Relaxed surfaces of PtPb15S32 (I4)

Miller indices refer to the conventional cell with roughly a = 12.2 Å, c = 15.5 Å. A slab's termination, or an adsorbate's site, needn't be the most stable one. Unless it was free, the lattice is the bulk crystal's, which may come from another functional.

A (112) slab (30 Pb, 2 Pt and 64 S atoms), relaxed in r2SCAN with the first 47 atoms held:
96
Lattice="11.5981 0 0 0 17.3215 0 0 0 24.5266" pbc="T T F"
S 7.385 6.553 9.984
S 1.567 6.501 10.121
S 1.623 15.191 10.116
S 7.377 15.152 10.194
S 2.315 1.112 10.725
Pb 10.987 8.619 10.734
S 8.19 9.69 10.701
S 8.165 11.765 10.744
S 2.41 3.185 10.817
Pb 11.036 4.33 10.848
S 2.217 9.815 10.79
S 2.362 11.884 10.829
Pb 5.23 13.032 10.826
Pb 11.036 12.991 10.848
Pb 11.155 0.042 10.884
S 8.128 1.163 10.863
S 8.2 3.244 10.888
Pb 5.259 4.289 10.852
Pb 4.991 0 11.124
Pb 4.807 8.661 11.331
S 8.902 6.543 11.4
S 3.068 6.367 11.548
S 3.174 15.058 11.491
S 8.95 15.083 11.556
S 10.733 2.117 13.032
S 4.836 2.264 12.97
S 10.573 10.9 13.001
S 4.791 10.954 13.083
Pb 2.737 4.218 13.716
S 5.587 5.437 13.702
S 11.323 5.417 13.67
S 11.356 7.498 13.738
Pb 8.509 8.68 13.747
Pb 2.675 13.104 13.661
S 5.593 14.136 13.652
S 11.47 14.217 13.688
S 5.696 16.209 13.736
S 11.51 16.292 13.658
Pb 8.447 17.302 13.692
Pb 8.433 4.33 13.77
S 5.642 7.507 13.841
Pb 8.433 12.991 13.77
Pb 2.432 8.661 13.997
S 0.717 2.107 14.375
S 6.38 2.131 14.353
S 0.509 10.83 14.407
S 6.381 10.82 14.409
S 9.834 10.726 7.422
S 4.002 2.23 7.543
S 4.016 10.767 7.506
S 9.732 2.125 7.58
Pb 8.146 4.358 8.041
S 4.878 7.628 8.022
Pb 8.17 12.727 7.995
Pb 2.273 0.095 8.062
S 4.864 5.556 8.112
Pb 2.015 8.774 8.149
Pb 2.175 12.943 8.148
Pb 2.264 4.369 8.151
S 10.661 5.436 8.201
S 10.602 7.501 8.174
S 4.691 14.114 8.151
S 10.587 14.105 8.196
S 10.506 16.173 8.209
S 4.754 16.18 8.3
Pb 7.926 17.305 8.264
S 5.69 10.766 8.738
S 11.375 2.175 8.845
S 11.387 10.795 8.785
S 5.557 2.13 8.913
Pt 6.598 8.658 9.281
Pt 1.475 0.005 15.064
S 2.279 15.226 15.701
S 2.351 6.465 15.829
S 8.15 6.524 15.814
S 8.226 15.247 15.818
Pb 5.713 13.043 16.333
Pb 5.713 17.239 16.304
S 8.974 1.175 16.384
Pb 5.716 4.33 16.364
Pb 11.55 4.388 16.355
S 8.951 9.837 16.447
Pb 11.596 13.051 16.354
S 3.085 1.018 16.464
S 3.112 3.089 16.457
S 9.01 3.241 16.505
Pb 5.733 8.605 16.471
Pb 11.418 8.627 16.496
S 3.188 9.824 16.511
S 3.214 11.899 16.514
S 9.026 11.909 16.481
S 3.877 15.214 17.022
S 4.001 6.445 17.095
S 9.784 6.467 17.102
S 9.844 15.173 17.121
Pb 11.266 0.151 17.252

A (100) slab (30 Pb, 2 Pt and 64 S atoms), relaxed in r2SCAN with the first 40 atoms held:
96
Lattice="12.2482 0 0 0 15.4283 0 0 0 28.2983" pbc="T T F"
S 2.218 1.786 11.849
S 8.556 1.834 11.785
S 3.806 5.758 11.84
S 8.371 9.633 11.798
S 2.356 9.662 11.798
S 3.759 13.431 11.833
S 9.81 5.825 11.893
S 9.861 13.425 11.901
S 11.486 1.786 13.305
S 5.413 1.918 13.334
S 11.537 9.662 13.443
S 6.877 13.472 13.405
S 6.87 5.717 13.452
S 0.806 5.825 13.525
S 5.426 9.549 13.519
S 0.814 13.425 13.474
Pb 9.236 15.378 14.04
Pb 3.019 11.562 14.134
Pb 9.202 11.562 14.106
Pb 2.953 15.378 14.099
Pb 3.105 3.848 14.165
Pb 9.171 3.848 14.192
Pb 3.171 7.664 14.199
Pb 9.136 7.664 14.258
S 0.698 1.834 14.779
S 5.31 5.711 14.824
S 11.503 13.431 14.846
S 5.318 13.539 14.774
S 6.835 1.948 14.855
S 11.496 5.758 14.893
S 6.886 9.5 14.993
S 0.711 9.633 14.964
S 8.511 5.711 16.397
S 3.906 9.5 16.449
S 8.562 13.539 16.405
S 3.768 1.948 16.5
S 10.001 1.918 16.501
S 2.365 5.717 16.466
S 9.816 9.549 16.513
S 2.318 13.472 16.459
S 11.63 9.731 7.273
S 11.452 1.747 7.495
S 0.788 13.247 7.465
Pb 9.574 11.19 8.111
Pb 2.771 11.35 8.214
Pb 9.409 0.016 8.254
S 5.77 14.493 8.272
Pb 2.818 15.374 8.282
S 6.55 1.016 8.369
S 11.384 13.226 8.705
S 0.706 9.756 8.846
S 0.701 1.773 8.885
S 2.469 13.348 10.197
S 3.658 1.76 10.349
S 10.007 1.867 10.298
S 2.431 5.997 10.308
S 8.333 5.712 10.421
S 3.877 9.739 10.386
S 9.925 9.695 10.423
S 8.456 13.398 10.354
Pb 6.087 15.383 10.884
Pb 0.048 4.559 10.951
Pt 12.243 1.756 11.105
Pb 0.276 8.012 11.076
Pb 12.144 11.846 11.139
Pb 6.305 3.731 11.217
Pb 6.219 7.537 11.304
Pb 6.144 11.634 11.344
Pb 12.228 3.92 16.954
Pb 12.153 15.251 16.994
Pb 12.067 11.445 17.082
Pb 5.848 0.297 17.223
Pb 6.228 4.132 17.159
Pt 6.129 9.471 17.194
Pb 6.076 12.274 17.347
Pb 0.037 7.669 17.414
S 2.247 2.025 17.912
S 8.447 1.981 17.876
S 9.916 5.684 17.944
S 2.466 9.474 17.95
S 10.039 13.427 17.877
S 8.365 9.581 18.001
S 3.693 13.712 17.99
S 3.655 5.633 18.101
S 5.423 9.487 19.413
S 5.418 2.042 19.453
S 6.989 5.512 19.593
S 11.822 8.73 19.929
S 0.354 6.779 20.026
Pb 3.306 7.66 20.017
Pb 8.963 7.73 20.044
Pb 3.353 3.636 20.084
Pb 8.798 3.476 20.187
S 5.336 5.533 20.834
S 6.92 9.461 20.803
S 6.743 2.017 21.025

A (112) slab (30 Pb, 2 Pt and 64 S atoms), relaxed in r2SCAN with the first 35 atoms held:
96
Lattice="11.5981 0 0 0 17.3215 0 0 0 25.933" pbc="T T F"
S 0.918 15.214 11.398
S 6.754 6.53 11.53
S 6.698 15.162 11.536
S 0.909 6.492 11.609
S 1.722 1.029 12.115
S 7.446 9.773 12.139
Pb 4.519 17.28 12.148
S 7.348 1.154 12.204
S 1.697 3.104 12.158
S 7.493 3.224 12.244
Pb 10.361 4.372 12.241
S 7.541 11.846 12.232
Pb 4.569 4.33 12.262
Pb 4.688 8.702 12.298
S 1.66 9.824 12.278
S 1.732 11.905 12.302
Pb 10.39 12.95 12.266
Pb 4.569 12.991 12.262
Pb 10.121 8.661 12.539
Pb 9.937 0 12.745
S 2.434 15.204 12.815
S 8.305 6.397 12.905
S 2.483 6.422 12.97
S 8.199 15.028 12.963
S 4.105 2.239 14.416
S 4.266 10.778 14.446
S 9.967 10.925 14.385
S 9.922 2.294 14.497
Pb 7.806 4.443 15.075
S 10.724 5.475 15.066
S 5.002 5.557 15.102
S 5.043 7.631 15.072
Pb 1.98 8.641 15.106
S 4.856 14.077 15.084
S 10.717 14.098 15.116
S 7.268 15.167 7.345
S 9.267 2.104 8.843
S 9.209 10.86 8.841
S 3.31 2.104 8.873
S 3.247 10.759 8.984
Pb 6.954 17.014 9.072
Pb 7.395 13.366 9.164
S 10.104 16.265 9.391
Pb 1.62 4.12 9.46
Pb 7.409 8.846 9.473
Pb 1.635 12.984 9.494
Pb 7.373 4.141 9.573
S 4.091 5.446 9.611
S 9.836 5.454 9.575
S 4.013 7.501 9.621
S 4.198 14.105 9.589
S 10.135 14.225 9.569
S 4.128 16.161 9.565
S 9.878 7.517 9.732
Pb 1.426 8.668 9.68
S 10.857 2.094 10.124
S 4.833 2.166 10.232
S 4.87 10.832 10.261
S 10.685 10.815 10.275
Pt 0.15 -0.002 10.68
Pb 7.86 12.733 15.031
Pb 2.147 0.042 15.102
Pb 2.082 4.36 15.186
Pb 2.163 12.995 15.228
S 4.851 16.158 15.243
S 10.787 7.543 15.281
S 10.741 16.158 15.401
Pb 7.736 17.092 15.502
S 5.661 2.188 15.798
S 5.792 10.763 15.846
S 11.463 2.132 15.873
S 11.408 10.785 15.858
Pt 6.576 8.658 16.507
S 7.366 6.555 17.146
S 1.786 6.6 17.203
S 1.817 15.208 17.256
Pb 11.051 12.872 17.643
S 7.34 15.236 17.598
Pb 10.811 4.415 17.746
S 2.415 1.182 17.805
Pb 5.121 4.287 17.776
Pb 10.763 8.543 17.836
S 2.356 9.855 17.796
S 8.275 11.74 17.84
Pb 5.422 13.296 17.799
Pb 11.185 0.156 17.86
S 8.406 1.144 17.936
S 8.344 3.222 17.913
S 2.503 3.256 17.891
S 8.155 9.673 17.937
S 2.363 11.927 17.914
Pb 5.222 17.113 17.954
S 3.413 6.528 18.492
S 8.937 6.531 18.5
S 3.383 15.13 18.622
Pb 4.701 8.897 18.652

A (001) slab (30 Pb, 2 Pt and 64 S atoms), relaxed in r2SCAN with the first 41 atoms held:
96
Lattice="12.2482 0 0 0 12.2482 0 0 0 29.7957" pbc="T T F"
Pb 0 0 11.714
S 5.379 2.365 12.924
S 6.938 3.737 12.919
S 3.737 5.31 12.919
S 9.883 5.379 12.924
S 2.365 6.87 12.924
S 8.511 6.938 12.919
S 5.31 8.511 12.919
S 6.87 9.883 12.924
S 2.438 0.806 13.033
S 8.442 0.753 12.965
S 11.442 2.438 13.033
S 0.753 3.806 12.965
S 11.496 8.442 12.965
S 0.806 9.81 13.033
S 9.81 11.442 13.033
S 3.806 11.496 12.965
Pb 6.124 0 14.924
Pb 9.077 3.112 14.872
Pb 3.112 3.171 14.872
Pb 0 6.124 14.924
Pb 3.171 9.136 14.872
Pb 9.136 9.077 14.872
Pb 0 0 15.284
Pt 6.124 6.124 16.605
S 5.362 3.906 16.707
S 8.342 5.362 16.707
S 3.906 6.886 16.707
S 6.886 8.342 16.707
S 3.877 0.711 16.84
S 6.822 2.432 16.756
S 11.537 3.877 16.84
S 2.432 5.426 16.756
S 9.816 6.822 16.756
S 0.711 8.371 16.84
S 5.426 9.816 16.756
S 8.371 11.537 16.84
S 9.892 0.711 16.87
S 0.711 2.356 16.87
S 11.537 9.892 16.87
S 2.356 11.537 16.87
Pb 6.124 0 7.616
Pb 0 6.124 7.616
Pb 6.124 6.124 7.753
Pt 0 0 8.93
S 10.032 0.835 8.87
S 0.835 2.216 8.87
S 11.414 10.032 8.87
S 2.216 11.414 8.87
S 3.734 0.582 9.125
S 11.666 3.734 9.125
S 0.582 8.514 9.125
S 8.514 11.666 9.125
S 6.769 2.236 9.194
S 5.433 3.822 9.238
S 8.426 5.433 9.238
S 2.236 5.479 9.194
S 3.822 6.815 9.238
S 10.012 6.769 9.194
S 6.815 8.426 9.238
S 5.479 10.012 9.194
Pb 3.011 3.02 10.772
Pb 9.228 3.011 10.772
Pb 3.02 9.237 10.772
Pb 9.237 9.228 10.772
Pb 6.124 0 11.214
Pb 0 6.124 11.214
Pb 6.124 6.124 11.507
Pb 3.055 3.064 18.559
Pb 9.184 3.055 18.559
Pb 3.064 9.193 18.559
Pb 9.193 9.184 18.559
Pb 6.124 0 18.861
Pb 0 6.124 18.861
Pb 0 0 18.965
Pb 6.124 6.124 19.505
S 2.396 0.769 20.595
S 8.527 0.827 20.617
S 11.479 2.396 20.595
S 0.827 3.721 20.617
S 11.421 8.527 20.617
S 0.769 9.852 20.595
S 3.721 11.421 20.617
S 9.852 11.479 20.595
S 5.294 2.352 20.673
S 6.915 3.646 20.736
S 3.646 5.333 20.736
S 9.896 5.294 20.673
S 8.602 6.915 20.736
S 2.352 6.955 20.673
S 5.333 8.602 20.736
S 6.955 9.896 20.673
Pb 3.02 2.973 22.202
Pb 9.275 3.02 22.202
Pb 2.973 9.228 22.202
Pb 9.228 9.275 22.202

A (211) slab (45 Pb, 3 Pt and 96 S atoms), relaxed in r2SCAN with the first 48 atoms held:
144
Lattice="11.5981 0 0 3.7944 19.3301 0 0 0 28.8415" pbc="T T F"
Pb 6.532 0.629 12.372
Pb 0.629 0.631 12.497
Pb 8.482 10.321 12.531
Pb 2.318 10.087 12.602
S 10.623 16.968 12.626
S 5.361 4.866 12.803
S 11.179 5.013 12.788
S 3.023 7.253 12.778
S 8.837 7.361 12.817
S 4.82 16.945 12.77
S 7.249 14.513 12.949
S 13.031 14.562 12.863
S 6.862 3.531 13.322
S 3.519 1.208 13.423
S 1.098 3.742 13.413
S 11.24 10.942 13.417
S 2.967 13.274 13.431
S 8.839 13.267 13.423
S 9.381 1.189 13.456
S 5.455 10.841 13.525
Pb 5.774 7.783 13.735
Pb 13.494 17.424 13.768
Pb 7.688 17.462 13.796
Pt 10.479 6.637 14.331
Pb 3.183 5.268 14.97
Pb 10.891 14.812 15.078
Pb 5.133 14.96 15.13
S 3.552 2.079 15.314
Pb 8.601 4.753 15.275
S 8.06 9.331 15.349
S 11.336 11.789 15.312
S 9.436 1.991 15.368
S 5.527 11.752 15.396
S 9.835 18.977 15.408
S 4.081 19.064 15.407
S 2.163 9.451 15.453
S 11.984 5.777 15.913
S 9.642 8.125 15.942
S 5.632 17.775 15.904
S 3.707 8.155 15.954
S 8.051 15.43 16.048
S 11.408 17.728 15.955
S 6.011 5.753 16.064
S 13.928 15.435 16.137
Pb 2.586 12.252 16.314
Pb 8.363 12.274 16.349
Pb 0.705 2.601 16.375
Pb 6.226 2.369 16.47
S 13.774 17.67 7.277
S 5.775 7.84 7.439
S 11.422 7.917 7.46
S 7.562 17.645 7.539
S 9.927 15.606 7.594
Pb 9.267 0.86 7.676
Pb 3.613 1.025 7.657
S 2.116 5.416 7.7
S 7.95 5.403 7.745
Pb 5.275 10.472 7.697
Pb 11.046 10.552 7.689
S 4.104 15.112 7.732
S 7.935 11.205 8.275
S 13.71 11.291 8.343
S 11.279 14.268 8.252
S 0.332 1.577 8.387
S 6.206 1.573 8.399
S 3.626 4.22 8.369
S 9.46 4.177 8.388
S 5.368 13.671 8.403
Pb 8.326 8.07 8.559
Pb 2.354 8.231 8.612
Pb 4.781 17.8 8.598
Pb 13.413 15.887 9.225
Pt 9.069 16.973 9.236
Pb 11.547 5.821 9.533
Pb 5.674 5.928 9.471
Pb 7.33 14.883 10.032
S 8.087 12.097 10.122
S 6.167 2.6 10.169
S 11.96 2.597 10.182
S 13.752 12.203 10.198
S 8.715 0.278 10.309
S 2.966 0.38 10.279
S 4.8 9.914 10.351
S 10.685 10.034 10.363
S 10.66 16.15 10.734
S 2.921 6.366 10.921
S 6.352 8.67 10.907
S 12.143 8.668 10.866
S 4.777 15.984 10.95
S 13.989 18.337 10.908
S 8.276 18.434 10.867
S 8.81 6.354 11.025
Pb 8.973 3.372 11.094
Pb 3.229 3.408 11.162
Pb 11.115 12.997 11.211
Pb 4.823 12.742 11.305
Pb 11.644 9.614 17.564
Pb 5.832 9.605 17.701
Pb 7.498 19.122 17.729
S 11.918 6.693 17.75
Pb 13.505 19.301 17.793
S 2.71 4.243 17.883
S 6.178 6.632 17.923
S 10.441 13.903 17.875
S 4.61 13.965 17.916
S 8.135 16.351 17.89
S 8.459 4.211 18.042
S 13.955 16.329 17.993
S 11.928 12.596 18.399
S 10.027 2.94 18.455
S 4.258 3.039 18.524
S 6.195 12.777 18.523
S 0.971 0.786 18.631
S 8.695 10.412 18.564
S 6.851 0.641 18.7
S 2.98 10.525 18.705
Pb 3.318 7.34 19.335
Pb 11.116 16.612 19.288
Pb 9.1 6.924 19.397
Pt 3.919 15.525 19.475
Pb 12.438 4.939 20.22
Pb 8.033 14.763 20.174
Pb 6.053 4.922 20.293
S 11.212 8.853 20.346
S 8.73 11.484 20.333
S 1.108 1.79 20.429
S 6.831 1.706 20.475
S 5.471 8.854 20.483
S 2.957 11.601 20.482
S 13.183 18.245 20.509
S 7.335 18.588 20.509
Pb 11.4 11.941 20.99
Pb 3.851 2.002 21.112
Pb 9.567 2.512 21.109
S 12.748 7.705 21.063
Pb 5.596 12.045 21.109
S 14.802 17.1 21.073
S 8.885 17.371 21.08
S 3.566 5.344 21.241
S 6.907 7.548 21.165
S 5.435 14.871 21.172
S 11.415 14.789 21.323
S 9.694 5.152 21.383
Pb 13.996 14.562 21.807

A (211) slab (45 Pb, 3 Pt and 96 S atoms), relaxed in r2SCAN with the first 48 atoms held:
144
Lattice="11.5981 0 0 3.7944 19.3301 0 0 0 28.8415" pbc="T T F"
Pb 6.532 0.629 12.372
Pb 0.629 0.631 12.497
Pb 8.482 10.321 12.531
Pb 2.318 10.087 12.602
S 10.623 16.968 12.626
S 5.361 4.866 12.803
S 11.179 5.013 12.788
S 3.023 7.253 12.778
S 8.837 7.361 12.817
S 4.82 16.945 12.77
S 7.249 14.513 12.949
S 13.031 14.562 12.863
S 6.862 3.531 13.322
S 3.519 1.208 13.423
S 1.098 3.742 13.413
S 11.24 10.942 13.417
S 2.967 13.274 13.431
S 8.839 13.267 13.423
S 9.381 1.189 13.456
S 5.455 10.841 13.525
Pb 5.774 7.783 13.735
Pb 13.494 17.424 13.768
Pb 7.688 17.462 13.796
Pt 10.479 6.637 14.331
Pb 3.183 5.268 14.97
Pb 10.891 14.812 15.078
Pb 5.133 14.96 15.13
S 3.552 2.079 15.314
Pb 8.601 4.753 15.275
S 8.06 9.331 15.349
S 11.336 11.789 15.312
S 9.436 1.991 15.368
S 5.527 11.752 15.396
S 9.835 18.977 15.408
S 4.081 19.064 15.407
S 2.163 9.451 15.453
S 11.984 5.777 15.913
S 9.642 8.125 15.942
S 5.632 17.775 15.904
S 3.707 8.155 15.954
S 8.051 15.43 16.048
S 11.408 17.728 15.955
S 6.011 5.753 16.064
S 13.928 15.435 16.137
Pb 2.586 12.252 16.314
Pb 8.363 12.274 16.349
Pb 0.705 2.601 16.375
Pb 6.226 2.369 16.47
S 13.793 17.648 7.286
S 5.779 7.833 7.442
S 11.418 7.92 7.457
S 7.58 17.653 7.535
Pb 3.614 1.031 7.648
S 9.86 15.524 7.621
Pb 9.276 0.84 7.667
S 2.113 5.411 7.7
S 7.958 5.406 7.739
Pb 5.277 10.469 7.688
Pb 11.044 10.564 7.684
S 4.109 15.09 7.73
S 7.945 11.202 8.257
S 13.717 11.292 8.346
S 11.263 14.228 8.27
S 0.333 1.553 8.404
S 6.203 1.563 8.403
S 3.631 4.225 8.366
S 9.467 4.179 8.379
S 5.386 13.658 8.404
Pb 8.325 8.08 8.565
Pb 2.353 8.234 8.605
Pb 4.776 17.774 8.586
Pt 9.073 16.975 9.235
Pb 13.418 15.867 9.252
Pb 11.532 5.844 9.526
Pb 5.687 5.92 9.47
Pb 7.342 14.871 10.028
S 8.089 12.085 10.111
S 6.166 2.609 10.164
S 11.957 2.587 10.19
S 13.755 12.195 10.206
S 8.721 0.288 10.304
S 2.973 0.389 10.273
S 4.799 9.914 10.345
S 10.686 10.037 10.359
S 10.654 16.145 10.737
S 2.928 6.37 10.92
S 6.347 8.668 10.905
S 12.144 8.672 10.86
S 8.282 18.442 10.858
S 14.004 18.36 10.919
S 8.801 6.354 11.027
S 4.775 15.978 10.952
Pb 8.983 3.341 11.084
Pb 3.236 3.401 11.158
Pb 11.111 13.002 11.193
Pb 4.822 12.743 11.297
Pb 11.636 9.625 17.57
Pb 5.838 9.596 17.695
Pb 7.496 19.129 17.732
S 11.919 6.69 17.751
Pb 13.513 19.298 17.786
S 2.714 4.235 17.885
S 6.169 6.628 17.925
S 10.43 13.905 17.87
S 4.611 13.967 17.916
S 8.127 16.349 17.892
S 8.464 4.215 18.043
S 13.949 16.326 17.993
S 11.923 12.605 18.4
S 10.028 2.942 18.457
S 4.26 3.034 18.536
S 6.192 12.778 18.525
S 0.974 0.79 18.637
S 8.695 10.41 18.562
S 6.855 0.632 18.692
S 2.973 10.532 18.71
Pb 3.304 7.358 19.341
Pb 11.093 16.633 19.282
Pb 9.108 6.918 19.411
Pt 3.917 15.529 19.472
Pb 12.447 4.923 20.214
Pb 8.032 14.764 20.183
Pb 6.04 4.922 20.297
S 8.721 11.48 20.333
S 1.109 1.786 20.442
S 11.201 8.843 20.357
S 6.827 1.697 20.467
S 5.473 8.867 20.479
S 2.95 11.611 20.486
S 13.183 18.25 20.502
S 7.331 18.582 20.512
Pb 11.393 11.955 20.989
Pb 3.859 1.975 21.126
Pb 9.571 2.508 21.114
S 12.739 7.698 21.073
Pb 5.595 12.045 21.113
S 14.799 17.104 21.068
S 8.881 17.365 21.094
S 3.562 5.366 21.239
S 6.903 7.557 21.163
S 5.427 14.874 21.172
S 11.411 14.795 21.315
S 9.693 5.145 21.393
Pb 13.992 14.557 21.799
